Relaxed structures from a DFT study of one HF molecule in amorphous SiO2 with one OH group to six Si (modelled as Si36O75H6)

They can include metastable forms, forms that only their symmetry keeps from distorting, and reference structures, such as a clean host or a free molecule. Many lattices were held, and may come from another functional. Learned potentials proposed many of the starting structures, and made any amorphous part.

A cell of the film with one added HF (1 F, 7 H, 75 O and 36 Si atoms), relaxed in r2SCAN+rVV10:
119
Lattice="11.6697 0.0801 -0.1627 0.0801 11.7104 -0.3259 -0.1618 -0.3244 12.2447" pbc="T T T"
O 9.51 11.583 -0.338
O 8.046 6.872 -0.187
O 1.845 2.8 -0.005
Si 1.978 4.385 0.164
O 1.508 8.633 0.247
Si 1.643 1.233 0.291
O 0.091 0.892 0.377
Si 5.358 2.508 0.532
O 9.586 2.441 0.575
O 4.798 0.993 0.76
Si 10.276 0.981 0.822
O 6.946 2.502 0.781
Si 8.285 7.047 1.4
O 4.607 3.481 1.569
O 2.348 0.784 1.681
O 2.231 4.699 1.727
O 9.66 6.26 1.776
Si 1.234 8.601 1.856
O 4.235 10.582 1.86
Si 3.899 0.44 2.009
O 8.484 8.569 1.972
O 6.993 6.4 2.159
O 0.525 7.18 2.197
O 0.272 9.853 2.191
O 10.305 0.716 2.41
Si 3.654 4.448 2.453
O 4.408 5.843 2.617
O 5.237 8.313 2.664
O 2.62 8.691 2.692
Si 10.876 6.702 2.768
Si 4.062 9.38 2.929
Si 5.652 6.784 2.979
H 0.384 10.412 2.973
O 4.3 1.199 3.357
Si 9.005 8.812 3.505
O 11.254 5.403 3.632
O 10.316 7.886 3.738
O 11.018 2.831 3.831
O 3.353 3.687 3.835
Si 10.688 1.253 3.878
O 9.305 10.335 3.91
O 4.193 9.949 4.446
O 0.361 0.363 4.531
Si 3.819 2.272 4.452
O 7.859 8.318 4.516
Si 10.687 4.229 4.56
O 5.911 6.589 4.571
O 7.131 11.616 4.641
O 9.087 4.352 4.893
O 9.495 1.033 4.951
Si 8.69 11.416 4.963
O 2.578 1.677 5.276
O 5.129 2.511 5.339
Si 7.003 7.379 5.475
H 6.351 0.04 5.619
Si 1.436 0.641 5.726
O 2.2 10.937 5.811
Si 3.735 10.405 5.927
O 11.449 4.322 5.987
O 7.916 6.302 6.238
Si 8.297 4.741 6.266
O 7.003 3.841 6.536
O 6.302 8.337 6.543
O 8.921 10.993 6.519
Si 5.504 3.292 6.688
O 4.581 -0.061 6.793
O 4.414 4.487 6.869
O 0.679 1.332 6.956
O 3.901 9.19 6.986
O 9.314 4.558 7.523
Si 10.937 4.583 7.501
Si 5.132 8.344 7.643
O 11.167 10.329 7.709
Si 9.837 11.259 7.823
O 5.444 2.195 7.881
O 11.444 6.012 8.023
O 4.664 6.855 8.004
O 1.151 8.154 8.02
Si 3.951 5.427 8.103
Si 4.805 0.754 8.207
O 10.171 1.119 8.183
O 2.358 5.728 8.173
Si -0.038 1.722 8.343
O 11.515 3.389 8.41
Si 1.131 6.66 8.642
Si 0.716 9.569 8.685
O 1.999 10.544 8.7
O 3.406 0.954 9.002
O 5.745 8.993 8.975
O 5.806 -0.101 9.127
H 8.223 5.385 9.122
O 9.094 10.928 9.21
O 4.385 4.555 9.377
O 0.842 1.176 9.567
O 7.406 5.658 9.568
Si 2.158 0.255 9.747
Si 5.8 10.347 9.837
O 0.278 9.322 10.23
O 1.088 6.85 10.28
F 10.07 5.242 10.418
Si 8.408 11.419 10.589
O 4.447 10.327 10.702
O 7.951 1.301 10.824
O 7.103 10.486 10.782
Si 4.508 4.295 10.945
H 10.773 4.886 10.991
Si 7.281 5.34 11.145
H 0.783 5.548 11.221
H 10.07 7.022 11.162
Si 0.393 8.044 11.216
O 4.856 2.727 11.277
O 2.248 0.118 11.353
H 4.352 11.007 11.385
O 7.992 3.922 11.499
O 5.697 5.222 11.527
O 3.083 4.662 11.6
O 10.623 7.68 11.611
O 0.501 4.794 11.803
Si 8.044 2.412 12.019

A cell of the film with one added HF (1 F, 7 H, 75 O and 36 Si atoms), relaxed in r2SCAN+rVV10:
119
Lattice="11.6697 0.0801 -0.1627 0.0801 11.7104 -0.3259 -0.1618 -0.3244 12.2447" pbc="T T T"
O 9.59 11.623 -0.407
O 2.126 2.808 -0.1
O 8.039 6.779 -0.1
F 10.18 5.022 0.014
Si 2.063 4.418 0.066
Si 1.68 1.295 0.207
O 1.561 8.519 0.174
O 0.092 1.156 0.273
O 9.493 2.481 0.509
Si 5.316 2.578 0.5
O 4.746 1.065 0.74
Si 10.293 1.082 0.74
O 6.91 2.55 0.704
H 9.966 5.48 0.877
Si 8.17 7.064 1.466
O 2.291 0.783 1.626
O 4.625 3.549 1.579
O 2.197 4.701 1.665
Si 1.211 8.623 1.75
O 4.2 10.61 1.812
O 9.585 6.299 1.919
Si 3.844 0.468 1.97
O 8.411 8.584 1.988
O 0.249 9.898 2.003
O 6.911 6.402 2.24
O 0.427 7.248 2.158
O 10.389 0.818 2.332
Si 3.595 4.461 2.439
O 5.168 8.328 2.598
O 4.314 5.866 2.689
O 2.552 8.739 2.657
H 0.426 10.531 2.713
Si 10.862 6.809 2.866
Si 4.007 9.408 2.878
Si 5.548 6.82 3.023
O 4.224 1.195 3.337
Si 8.929 8.891 3.515
O 11.277 5.51 3.697
Si 10.781 1.324 3.81
O 11.112 2.91 3.801
O 3.273 3.671 3.803
O 10.27 8.005 3.773
O 9.197 10.429 3.832
O 0.457 0.422 4.436
Si 3.811 2.289 4.437
O 4.174 9.945 4.402
O 7.808 8.372 4.533
Si 10.753 4.272 4.582
O 5.801 6.713 4.621
O 9.599 1.087 4.892
O 9.151 4.354 4.892
Si 8.716 11.537 4.931
O 7.099 0.219 5.025
O 5.171 2.548 5.241
O 2.635 1.704 5.362
Si 6.969 7.416 5.499
H 6.371 0.033 5.633
Si 1.464 0.656 5.704
O 2.213 10.947 5.799
Si 3.739 10.383 5.897
O 11.507 4.368 6.008
Si 8.332 4.737 6.248
O 7.879 6.274 6.16
O 8.964 11.011 6.45
O 7.09 3.767 6.521
Si 5.568 3.259 6.621
O 6.363 8.361 6.633
O 4.626 -0.112 6.753
O 4.537 4.501 6.786
O 0.614 1.321 6.886
O 3.913 9.153 6.939
O 9.35 4.631 7.516
Si 10.979 4.592 7.525
Si 5.13 8.34 7.667
O 11.172 10.311 7.679
O 5.444 2.161 7.807
Si 9.845 11.234 7.789
O 2.381 5.719 7.858
O 1.11 8.123 7.854
Si 3.964 5.412 7.988
O 4.7 6.835 8.003
O 11.498 5.97 8.146
Si 4.835 0.712 8.166
O 10.163 1.095 8.189
Si -0.045 1.69 8.308
O 11.486 3.349 8.399
Si 1.241 6.647 8.53
Si 0.707 9.493 8.63
O 2.001 10.465 8.672
O 3.433 0.87 8.962
H 8.357 5.53 9.044
O 5.664 8.99 9.027
O 5.856 -0.122 9.089
O 9.08 10.881 9.156
O 4.27 4.519 9.288
O 0.879 1.134 9.486
O 7.619 5.893 9.556
Si 2.169 0.183 9.7
Si 5.816 10.363 9.845
O 1.507 6.901 10.107
O 0.28 9.181 10.166
Si 8.435 11.392 10.546
O 4.483 10.436 10.73
O 7.922 1.256 10.756
O 7.138 10.453 10.775
Si 4.509 4.364 10.859
Si 7.311 5.383 11.049
Si 0.575 7.849 11.065
O 4.847 2.806 11.244
O 7.875 3.869 11.232
O 10.784 7.322 11.238
O 2.204 0.061 11.308
O 5.714 5.332 11.318
H 4.43 11.141 11.394
H 10.715 6.387 11.467
O 0.623 4.708 11.594
O 3.182 4.798 11.637
H 11.409 4.504 11.736
Si 7.978 2.413 11.899

A cell of the film with one added HF (1 F, 7 H, 75 O and 36 Si atoms), relaxed in r2SCAN+rVV10:
119
Lattice="12.0737 -0.1073 0.0112 -0.1102 12.2191 0.2477 0.0128 0.2441 11.6212" pbc="T T T"
O 5.648 4.124 0.241
O 10.539 4.137 0.217
Si 4.079 4.446 0.211
Si 11.995 3.469 0.319
O 5.121 8.597 0.611
O 11.817 1.931 0.727
O 7.667 2.508 0.687
Si 11.207 7.609 0.677
O 2.581 9.243 0.769
O 5.741 0.673 0.935
Si 7.341 0.938 0.907
Si 7.126 4.013 0.871
O 7.723 8.42 0.922
O 10.327 8.827 1.268
O 0.804 4.357 1.449
Si 3.984 9.203 1.564
O 3.455 4.268 1.691
O 3.268 0.724 1.807
H 0.11 6.035 1.874
O 10.267 12.136 1.9
Si 4.719 0.034 2.01
Si 11.451 1.048 2.032
O 11.845 6.837 1.97
Si 8.866 8.777 1.97
O 4.458 10.665 2.057
O 7.962 0.532 2.372
O 7.103 4.479 2.412
O 0.717 0.392 2.47
Si 2.057 4.083 2.48
O 8.508 10.226 2.558
Si 2.129 1.003 2.918
O 3.749 8.247 2.851
Si 9.058 11.697 2.879
O 1.96 2.606 3.098
O 8.877 7.652 3.134
H 0.7 7.933 3.133
O 10.864 2.018 3.197
O 5.281 0.373 3.481
O 1.909 5.173 3.639
O 1.202 8.534 3.73
Si 7.297 3.937 3.923
O 8.813 3.424 4.087
Si 2.772 8.321 4.139
O 6.266 2.729 4.151
O 2.537 0.308 4.298
O 9.626 11.685 4.396
Si 10.243 2.789 4.468
H 0.573 9.765 4.521
Si 9.453 7.639 4.65
Si 5.712 1.337 4.702
O 10.658 6.574 4.761
O 11.238 4.005 4.862
O 6.97 5.114 4.964
O 10.007 9.112 4.991
O 3.103 9.633 5
O 2.997 7.015 5.056
F 0.316 10.522 5.069
Si 2.224 5.603 5.181
O 6.844 0.593 5.602
O 4.402 1.598 5.623
Si 9.567 10.554 5.555
Si 11.321 5.411 5.663
O 8.277 7.271 5.682
O 5.478 10.506 5.683
Si 3.073 0.678 5.768
O 10.068 1.831 5.761
O 3.167 4.54 5.925
O 0.803 5.818 5.933
O 8.02 10.48 6.027
Si 7.232 6.145 6.176
Si 3.995 10.144 6.229
Si 6.689 11.292 6.401
O 1.906 1.521 6.485
O 5.844 6.855 6.59
H 2.872 4.028 6.689
O 3.356 11.527 6.793
H 0.619 10.455 6.9
O 10.419 10.907 6.88
O 10.537 5.343 7.073
O 4.196 8.955 7.303
Si 10.175 1.937 7.377
O 7.9 5.365 7.439
O 11.742 2.176 7.735
Si 5.319 7.864 7.744
O 1.066 10.352 7.759
Si 1.21 1.848 7.9
O 9.307 3.185 7.921
Si 9.315 4.8 7.984
O 6.507 11.261 8.03
O 9.59 0.604 8.082
O 6.654 8.664 8.224
Si 9.94 11.264 8.399
O 2.061 3.102 8.493
O 1.317 0.545 8.826
O 4.578 6.964 8.854
Si 7.154 10.044 8.904
O 8.758 10.277 8.897
Si 0.731 11.208 9.079
O 2.346 5.62 9.258
O 11.2 11.086 9.378
O 9.56 5.275 9.501
Si 2.101 4.098 9.761
Si 3.347 6.766 9.86
O 2.588 8.157 10.089
O 1.533 10.56 10.304
O 0.671 3.967 10.508
O 6.689 10.008 10.47
O 6.636 7.362 10.608
O 3.301 3.708 10.792
H 7.078 6.589 10.996
Si 1.768 9.164 11.044
Si 9.619 5.464 11.089
O 8.025 0.323 11.339
O 3.847 6.204 11.307
H 7.444 11.76 11.256
O 10.219 6.917 11.43
O 0.335 8.493 11.36
Si 6.544 8.708 11.476
O 8.109 5.284 11.675

A cell of the film with one added HF (1 F, 7 H, 75 O and 36 Si atoms), relaxed in r2SCAN+rVV10:
119
Lattice="12.0737 -0.1073 0.0112 -0.1102 12.2191 0.2477 0.0128 0.2441 11.6212" pbc="T T T"
O 10.537 4.101 0.234
O 5.647 4.172 0.201
Si 4.073 4.475 0.185
Si 12.009 3.463 0.329
O 5.145 8.601 0.648
O 11.872 1.914 0.717
O 7.625 2.508 0.687
Si 11.24 7.581 0.675
O 2.602 9.275 0.776
O 5.687 0.691 0.949
Si 7.289 0.939 0.899
Si 7.11 4.025 0.858
O 7.757 8.395 0.892
O 10.356 8.802 1.253
O 0.807 4.346 1.472
O 10.349 -0.052 1.61
Si 3.993 9.202 1.589
O 3.458 4.234 1.661
O 3.213 0.654 1.841
H 0.129 6.001 1.872
Si 8.892 8.76 1.947
Si 4.691 0.025 2.035
Si 11.439 1.055 2.018
O 11.869 6.807 1.971
O 4.487 10.65 2.102
O 7.924 0.508 2.351
O 7.062 4.487 2.4
O 0.666 0.377 2.53
Si 2.078 4.06 2.482
O 8.527 10.216 2.518
Si 9.044 11.698 2.84
O 3.708 8.242 2.862
Si 2.093 0.973 2.959
O 1.966 2.584 3.104
O 8.897 7.638 3.116
O 10.843 2.051 3.154
H 0.702 7.826 3.19
O 5.247 0.393 3.499
O 1.977 5.152 3.644
Si 7.287 3.955 3.911
O 1.165 8.39 3.852
O 8.806 3.448 4.049
O 6.268 2.742 4.168
Si 2.768 8.285 4.177
O 2.475 0.288 4.355
Si 10.234 2.816 4.434
O 9.626 11.697 4.356
Si 9.473 7.652 4.633
Si 5.684 1.361 4.714
O 11.231 4.026 4.832
O 10.684 6.596 4.769
O 10.013 9.146 4.918
O 6.987 5.139 4.952
O 3.073 9.616 5.027
O 3.059 6.983 5.089
Si 2.271 5.574 5.194
H 0.487 8.594 5.293
Si 9.551 10.566 5.518
O 6.791 0.588 5.619
O 4.361 1.646 5.607
O 5.505 10.443 5.635
O 10.06 1.846 5.72
Si 11.344 5.418 5.658
O 8.295 7.299 5.668
Si 3.075 0.672 5.801
O 0.835 5.778 5.917
O 3.198 4.509 5.953
O 8.018 10.497 6.002
Si 7.254 6.165 6.166
F 0.305 8.649 6.247
Si 4.021 10.128 6.215
Si 6.669 11.275 6.383
O 1.925 1.483 6.569
O 5.858 6.853 6.586
H 2.881 3.995 6.707
O 10.432 10.896 6.829
O 3.472 11.542 6.785
O 10.564 5.333 7.071
H 0.683 9.999 7.223
Si 10.168 1.942 7.337
O 4.215 8.953 7.306
O 7.929 5.39 7.428
O 11.73 2.19 7.703
Si 5.328 7.852 7.745
O 1.142 10.705 7.714
Si 1.194 1.886 7.94
O 9.293 3.182 7.887
O 9.592 0.596 8.027
Si 9.333 4.798 7.973
O 6.488 11.226 8.01
O 6.673 8.636 8.228
Si 9.946 11.257 8.348
O 2.025 3.184 8.464
O 4.575 6.959 8.852
Si 7.16 10.027 8.891
O 8.761 10.276 8.855
O 1.271 0.657 8.973
Si 0.724 11.309 9.136
O 2.302 5.695 9.269
O 11.187 11.079 9.355
O 9.577 5.241 9.502
Si 2.084 4.162 9.744
Si 3.338 6.814 9.863
O 2.627 8.237 10.074
O 1.484 10.607 10.362
O 0.672 4.002 10.518
O 6.699 9.991 10.461
O 6.603 7.343 10.622
O 3.309 3.757 10.739
H 7.08 6.581 10.991
Si 9.637 5.437 11.09
Si 1.78 9.2 11.057
H 7.386 11.756 11.245
O 7.953 0.333 11.313
O 3.812 6.244 11.318
O 10.262 6.884 11.421
O 0.377 8.465 11.367
Si 6.55 8.697 11.479
O 8.124 5.279 11.677

A cell of the film with one added HF (1 F, 7 H, 75 O and 36 Si atoms), relaxed in r2SCAN+rVV10:
119
Lattice="12.0737 -0.1073 0.0112 -0.1102 12.2191 0.2477 0.0128 0.2441 11.6212" pbc="T T T"
O 5.635 4.168 0.229
Si 4.06 4.481 0.204
Si 12.002 3.474 0.344
O 10.537 4.129 0.315
Si 11.209 7.548 0.631
O 5.12 8.608 0.59
O 11.934 1.924 0.738
O 7.619 2.54 0.775
O 2.588 9.243 0.786
O 5.735 0.641 0.947
Si 7.097 4.061 0.897
O 7.711 8.389 0.936
Si 7.314 0.973 0.958
O 10.326 8.777 1.199
O 0.816 4.358 1.478
O 10.382 -0.049 1.605
Si 3.993 9.183 1.581
O 3.459 4.266 1.688
O 3.251 0.679 1.842
H 0.081 5.96 1.83
O 11.791 6.754 1.927
Si 8.89 8.746 1.943
Si 4.709 0.007 2.034
Si 11.477 1.057 2.018
O 4.481 10.643 2.075
O 7.969 0.492 2.374
O 7.06 4.536 2.435
O 0.697 0.37 2.532
Si 2.073 4.077 2.499
O 8.561 10.214 2.506
Si 9.096 11.682 2.848
O 3.78 8.237 2.87
Si 2.119 0.985 2.955
O 10.862 2.045 3.148
O 1.977 2.591 3.105
O 8.911 7.644 3.126
H 0.741 7.829 3.078
O 5.276 0.374 3.495
O 1.949 5.152 3.67
O 1.204 8.45 3.672
Si 7.299 3.951 3.926
O 8.82 3.436 4.041
O 6.28 2.725 4.142
Si 2.74 8.314 4.127
O 2.5 0.303 4.352
Si 10.245 2.797 4.433
O 9.684 11.654 4.36
Si 9.478 7.627 4.643
Si 5.705 1.348 4.71
O 10.66 6.549 4.779
O 11.242 3.993 4.873
O 6.999 5.095 5.006
O 10.045 9.103 4.977
O 3.079 9.64 4.987
O 3.014 7.028 5.079
Si 2.25 5.615 5.206
Si 9.578 10.536 5.528
O 6.824 0.593 5.615
O 4.389 1.62 5.62
O 10.075 1.791 5.689
Si 11.338 5.396 5.681
O 8.28 7.291 5.664
O 5.505 10.469 5.666
Si 3.082 0.674 5.807
O 0.817 5.806 5.946
O 3.188 4.564 5.978
O 8.046 10.51 6.021
Si 7.253 6.159 6.19
Si 4.005 10.126 6.199
Si 6.688 11.286 6.397
O 1.929 1.49 6.569
O 5.852 6.848 6.588
H 2.862 4.053 6.73
O 10.488 10.847 6.841
O 3.42 11.522 6.795
O 10.563 5.326 7.099
H 0.345 10.44 7.128
Si 10.143 1.91 7.31
O 4.197 8.944 7.283
O 7.93 5.419 7.471
O 11.704 2.129 7.702
Si 5.312 7.854 7.735
O 9.246 3.163 7.777
O 1.06 10.527 7.775
O 9.521 0.552 7.947
Si 1.18 1.874 7.942
Si 9.323 4.765 7.976
O 6.517 11.244 8.026
O 6.65 8.65 8.222
Si 9.938 11.246 8.342
O 1.988 3.175 8.489
O 8.775 10.242 8.845
O 4.574 6.964 8.854
Si 7.166 10.022 8.892
O 1.297 0.628 8.952
Si 0.711 11.294 9.159
O 2.31 5.686 9.264
O 11.166 11.14 9.371
O 9.574 5.122 9.522
Si 2.061 4.164 9.762
Si 3.337 6.81 9.861
O 2.62 8.229 10.07
F 9.941 1.968 10.339
O 1.483 10.594 10.37
O 0.641 4.043 10.526
O 6.74 10.005 10.471
H 9.275 1.336 10.6
O 6.634 7.357 10.602
O 3.279 3.759 10.771
H 7.103 6.594 10.978
Si 9.631 5.402 11.096
Si 1.771 9.178 11.064
H 7.531 11.855 11.222
O 8.032 0.462 11.307
O 3.817 6.245 11.316
O 10.237 6.877 11.34
O 0.364 8.445 11.352
Si 6.549 8.701 11.474
O 8.113 5.284 11.688

A cell of the film with one added HF (1 F, 7 H, 75 O and 36 Si atoms), relaxed in r2SCAN+rVV10:
119
Lattice="12.0737 -0.1073 0.0112 -0.1102 12.2191 0.2477 0.0128 0.2441 11.6212" pbc="T T T"
O 5.681 4.124 0.202
O 10.579 4.153 0.24
Si 4.108 4.427 0.182
Si 12.026 3.465 0.327
O 5.15 8.575 0.608
O 11.846 1.919 0.707
O 7.696 2.502 0.667
Si 11.225 7.576 0.684
O 2.64 9.298 0.781
Si 7.32 0.945 0.901
Si 7.15 4.007 0.852
O 7.752 8.399 0.912
O 5.712 0.742 0.955
O 10.348 8.791 1.283
O 0.842 4.323 1.474
O 10.348 -0.057 1.615
Si 4.042 9.21 1.582
O 3.49 4.201 1.661
O 3.232 0.618 1.825
H 0.093 5.944 1.83
Si 4.728 0.034 2.026
Si 11.441 1.05 2.009
O 11.807 6.735 1.955
Si 8.881 8.765 1.971
O 4.575 10.661 2.059
O 7.937 0.522 2.367
O 7.099 4.458 2.395
O 0.675 0.364 2.485
Si 2.11 4.026 2.481
O 8.522 10.223 2.539
Si 2.104 0.937 2.932
O 3.802 8.272 2.873
Si 9.048 11.702 2.854
O 1.993 2.548 3.093
H 0.754 7.793 3.083
O 10.864 2.038 3.162
O 8.868 7.665 3.155
O 5.256 0.415 3.499
O 2.02 5.091 3.668
O 1.22 8.409 3.681
Si 7.297 3.954 3.919
O 8.799 3.394 4.076
Si 2.76 8.31 4.125
O 6.23 2.781 4.188
O 2.458 0.251 4.335
Si 10.244 2.798 4.44
O 9.64 11.695 4.369
Si 5.666 1.387 4.725
Si 9.444 7.667 4.669
O 11.231 4.023 4.825
O 10.632 6.588 4.787
O 7.041 5.186 4.912
O 10.021 9.144 4.99
O 3.067 9.625 5.008
O 3.057 7.004 5.054
Si 2.249 5.623 5.185
Si 9.547 10.578 5.54
O 6.771 0.627 5.641
O 4.316 1.637 5.59
Si 11.321 5.418 5.648
O 10.105 1.829 5.731
O 8.266 7.339 5.71
O 5.481 10.491 5.672
Si 3.038 0.658 5.782
O 0.809 5.83 5.886
O 8.018 10.55 6.033
O 3.119 4.576 6.084
Si 7.243 6.167 6.177
Si 3.99 10.131 6.213
Si 6.655 11.316 6.409
O 1.868 1.473 6.527
H 4.668 4.268 6.565
O 5.842 6.863 6.575
H 2.659 4.092 6.793
O 3.392 11.527 6.798
O 10.459 10.9 6.85
F 5.481 4.025 7.007
O 10.587 5.311 7.081
H 0.313 10.44 7.107
Si 10.161 1.938 7.348
O 4.192 8.951 7.297
O 7.952 5.418 7.431
Si 5.319 7.862 7.736
O 1.041 10.508 7.742
O 11.718 2.159 7.759
Si 1.191 1.859 7.933
O 9.284 3.181 7.875
O 9.557 0.595 8.022
Si 9.335 4.795 7.972
O 6.491 11.257 8.037
O 6.655 8.662 8.215
Si 9.934 11.27 8.37
O 2.031 3.158 8.451
O 1.316 0.605 8.93
O 4.584 6.973 8.858
Si 7.157 10.038 8.894
O 8.764 10.267 8.851
Si 0.722 11.269 9.137
O 2.343 5.654 9.262
O 11.182 11.123 9.374
O 9.596 5.222 9.501
Si 2.114 4.125 9.746
Si 3.362 6.783 9.873
O 2.619 8.182 10.118
O 1.517 10.568 10.33
O 0.7 3.976 10.518
O 6.719 9.995 10.467
O 6.66 7.349 10.594
O 3.332 3.708 10.742
H 7.107 6.576 10.976
Si 9.653 5.458 11.082
Si 1.801 9.183 11.085
O 7.971 0.302 11.336
O 3.853 6.195 11.313
H 7.387 11.735 11.27
O 10.253 6.924 11.374
O 0.387 8.488 11.425
Si 6.571 8.69 11.47
O 8.146 5.284 11.678

A cell of the film with one added HF (1 F, 7 H, 75 O and 36 Si atoms), relaxed in r2SCAN+rVV10:
119
Lattice="12.0737 -0.1073 0.0112 -0.1102 12.2191 0.2477 0.0128 0.2441 11.6212" pbc="T T T"
O 10.574 4.208 0.191
Si 4.114 4.408 0.234
Si 12.005 3.494 0.319
O 5.68 4.072 0.274
F 0.095 11.13 0.432
Si 11.192 7.655 0.577
O 5.082 8.613 0.594
O 11.78 1.962 0.74
O 7.733 2.501 0.663
O 2.557 9.321 0.714
Si 7.31 0.957 0.907
Si 7.174 4.001 0.866
O 7.681 8.431 0.933
H 11.32 11.047 0.851
O 5.698 0.799 0.96
O 10.297 8.868 1.181
O 0.822 4.364 1.453
Si 3.948 9.264 1.532
O 3.473 4.248 1.709
O 3.203 0.746 1.837
H 0.089 6.054 1.759
O 11.81 6.851 1.853
Si 8.861 8.783 1.936
O 10.25 12.144 1.898
Si 4.674 0.089 1.997
Si 11.409 1.099 2.049
O 4.468 10.733 1.964
O 7.931 0.534 2.372
O 7.178 4.457 2.409
Si 2.069 4.103 2.497
O 8.512 10.228 2.546
O 0.644 0.462 2.579
O 3.712 8.364 2.85
Si 9.024 11.705 2.877
Si 2.089 1.033 2.973
H 0.706 7.905 3.048
O 8.927 7.659 3.094
O 10.741 2.06 3.166
O 1.949 2.639 3.151
O 5.232 0.383 3.481
O 1.927 5.215 3.631
O 1.145 8.505 3.681
Si 7.28 3.952 3.939
O 6.255 2.731 4.132
Si 2.687 8.388 4.117
O 8.787 3.469 4.227
O 2.492 0.308 4.342
O 9.601 11.69 4.391
Si 10.229 2.815 4.494
Si 9.48 7.642 4.617
Si 5.677 1.352 4.693
O 10.675 6.574 4.743
O 11.263 4.007 4.849
O 6.894 5.151 4.93
O 2.995 7.084 5.036
O 10.016 9.126 4.973
O 3.012 9.685 5.021
Si 2.247 5.666 5.169
Si 9.512 10.545 5.536
O 6.797 0.585 5.589
O 4.37 1.637 5.611
Si 11.344 5.418 5.65
O 8.281 7.277 5.625
O 5.452 10.471 5.664
Si 3.065 0.687 5.799
O 10.125 1.811 5.761
O 3.207 4.615 5.915
O 0.82 5.831 5.931
O 7.981 10.477 6.017
Si 7.218 6.172 6.137
Si 3.958 10.146 6.224
Si 6.639 11.284 6.388
O 1.897 1.515 6.528
O 5.846 6.895 6.568
H 2.906 4.089 6.666
O 10.407 10.884 6.844
O 3.415 11.558 6.822
H 0.214 10.544 6.967
O 10.542 5.339 7.051
O 4.166 8.959 7.305
Si 10.2 1.947 7.376
O 7.9 5.374 7.383
O 0.994 10.638 7.534
Si 5.303 7.878 7.734
O 11.751 2.231 7.761
Si 1.211 1.872 7.937
O 9.288 3.181 7.878
Si 9.306 4.799 7.941
O 6.484 11.27 8.018
O 9.639 0.599 8.077
O 6.636 8.68 8.222
Si 9.943 11.249 8.382
O 2.099 3.102 8.508
O 4.594 6.954 8.843
O 1.272 0.591 8.9
Si 7.134 10.059 8.898
O 8.741 10.291 8.875
Si 0.739 11.246 9.018
O 2.387 5.594 9.284
O 11.213 11.008 9.334
O 9.538 5.258 9.465
Si 2.138 4.078 9.786
Si 3.394 6.733 9.881
O 2.616 8.097 10.14
O 1.667 10.478 10.057
O 0.7 3.946 10.517
O 6.679 10.024 10.468
O 6.626 7.379 10.605
O 3.329 3.673 10.82
Si 9.621 5.495 11.044
H 7.062 6.607 11.001
Si 1.78 9.184 10.984
O 3.922 6.162 11.312
O 10.191 6.974 11.325
O 0.315 8.56 11.265
H 7.343 11.734 11.278
O 7.951 0.281 11.361
Si 6.511 8.723 11.475
O 8.123 5.294 11.659

A cell of the film with one added HF (1 F, 7 H, 75 O and 36 Si atoms), relaxed in r2SCAN+rVV10:
119
Lattice="11.9688 -0.2539 -0.1469 -0.2523 11.9555 0.0988 -0.1467 0.0987 11.6706" pbc="T T T"
Si 11.307 1.61 -0.049
O 10.863 9.966 -0.036
O 3.483 0.868 0.075
O 7.789 3.18 0.076
O 5.188 3.299 0.334
Si 8.058 4.785 0.285
O 0.926 1.63 0.367
Si -0.01 4.686 0.361
Si 4.978 9.173 0.378
O 6.618 5.483 0.55
O 4.864 10.797 0.683
Si 5.145 4.845 0.835
O 10.58 1.167 1.315
O 8.842 8.826 1.287
O 9.051 5.132 1.519
O 5.448 8.421 1.714
O 11.606 4.341 1.801
H 5.427 -0.063 2.134
H 6.185 8.723 2.267
O 4.77 4.881 2.383
Si 10.166 4.585 2.535
Si 10.86 0.191 2.579
O 9.563 10.943 2.649
O 5.47 0.762 2.657
O 0.111 11.721 2.713
Si 9.097 9.413 2.781
O 2.905 0.282 2.917
H 6.98 0.915 3.125
O 9.543 3.261 3.222
F 7.911 0.912 3.378
Si 4.143 1.1 3.574
H 10.225 7.587 3.582
O 10.198 8.558 3.588
O 7.65 9.453 3.559
Si 1.396 11.407 3.618
O 3.929 2.691 3.653
O 10.526 5.635 3.742
Si 4.589 4.181 3.819
O 1.724 9.804 3.811
O 10.721 1.051 3.969
Si 10.132 2.465 4.504
O 6.055 4.088 4.481
O 3.58 5.141 4.63
O 1.028 5.638 4.898
O 1.367 0.031 5.004
Si 11.447 5.109 5.007
O 4.053 9.774 4.954
O 4.375 0.505 5.074
O 11.25 3.492 5.122
Si 2.553 9.183 5.088
Si 7.552 10.062 5.081
H 9.058 11.735 5.144
O 6.284 11.037 5.232
O 2.645 7.589 5.254
H 6.232 3.768 5.377
Si 2.498 5.983 5.453
O 8.896 10.849 5.496
O 9.077 2.182 5.707
Si 4.746 11.047 5.671
O 7.392 8.828 6.11
O 10.959 5.953 6.294
O 1.885 9.841 6.443
Si 1.005 11.224 6.516
O 11.453 10.542 6.623
O 2.662 5.524 7.011
Si 8.619 2.855 7.113
O 7.013 3.116 7.082
O 8.475 6.681 7.123
O 9.347 4.254 7.332
O 4.505 10.89 7.261
Si 9.79 5.784 7.401
Si 8.167 8.244 7.39
O 1.78 0.313 7.531
O 1.94 3.014 7.461
O 4.504 3.666 7.56
O 9.603 8.944 7.612
Si 2.992 4.188 7.875
Si 10.537 10.205 7.899
O 5.515 1.233 8.008
O 11.653 1.552 8.037
Si 5.771 2.812 8.088
Si 1.31 1.715 8.195
H 2.307 9.143 8.307
O 9.662 11.492 8.312
O 9.028 1.932 8.378
Si 5.087 11.655 8.55
O 7.267 8.449 8.717
Si 10.293 1 8.757
O 10.413 6.167 8.835
O 6.488 10.968 8.971
O 11.549 9.881 9.118
O 2.705 9.217 9.186
O 2.871 4.476 9.459
O 6.145 3.212 9.604
O 1.892 1.718 9.694
Si 6.955 9.639 9.77
O 4.125 11.613 9.851
O 2.094 6.833 10.173
O 10.563 0.905 10.351
Si 9.959 6.349 10.367
Si 2.277 8.399 10.505
O 8.618 5.47 10.627
O 8.272 10.063 10.609
Si 2.562 5.413 10.738
O 9.636 7.878 10.7
O 5.832 9.099 10.787
Si 0.045 10.194 10.81
O 1.07 11.407 11.037
Si 1.849 0.958 11.115
Si 6.231 2.72 11.149
O 0.848 8.843 11.133
O 11.001 3.276 11.238
Si 4.665 0.186 11.258
O 5.994 1.126 11.254
O 11.183 5.887 11.302
Si 9.327 9.235 11.503
O 3.882 5.683 11.622
O 3.397 8.684 11.632
O 1.418 4.742 11.687
